Computed properties of Zn2PbP2 (P-4m2)

This crystal was derived from Mg2PbP2 (P-4m2; itself a randomly generated crystal) by replacing Mg by Zn.

The geometry is from PBE (our DFT code, 420 eV cutoff) under symmetry constraints. Values from the machine-learned potential PET-MAD-S 1.6 and vdW-DF-cx (VASP) follow a separate relaxation.

Computing times, on virtual CPUs of a shared Intel Xeon (Granite Rapids) server
Method | k-points | One run
PBE (our DFT code) | 9×9×5 | 43 s on 1 CPU
vdW-DF-cx (VASP) | 9×9×5 | not given
SCAN (VASP) | 9×9×5 | not given
PET-MAD-S 1.6 | n/a | under 1 s on 1 CPU
One run is the wall time to compute the 5-atom cell from scratch, at fixed geometry with those k-points, plus any analysis of its bands, orbitals and charges, which differs between methods.

A machine-learned potential finds that this structure, once disturbed, distorts and gains at least 103 meV per atom. The density of states is a broadened average over interpolated bands, and can be 20% or more from the value at the Fermi level itself. PBE: This metal's phonons change too much with the k-mesh or smearing to give. The formation energy's elemental references include orthorhombic P.

The crystal is tetragonal (P-4m2). Its primitive cell in fractional coordinates:
a, b, c = 3.585, 3.585, 7.828 Å; α, β, γ = 90°, 90°, 90°
Zn 0 0.5 0.1347
Zn 0.5 0 0.8653
P 0.5 0 0.1872
P 0 0.5 0.8128
Pb 0 0 0.5

Method | Formation energy (eV/atom) | Volume per atom (Å³) | Bulk modulus (GPa) | Density of states at E_F (states/eV per atom)
PBE | 0.091 | 20.12 | 66 | 0.47
PET-MAD-S 1.6 | 0.060 | 19.84 | 70 | n/a
vdW-DF-cx | 0.092 | 19.40 | n/a | 0.45

It has no band gap in PBE, and the states at the Fermi level are mainly P p.

At 0 K, PBE finds no imaginary vibration at the zone centre, though PET-MAD-S 1.6 finds it unstable, with imaginary vibration in a supercell of 20 atoms (down to 176i cm⁻¹). In PBE it is unstable against its elements.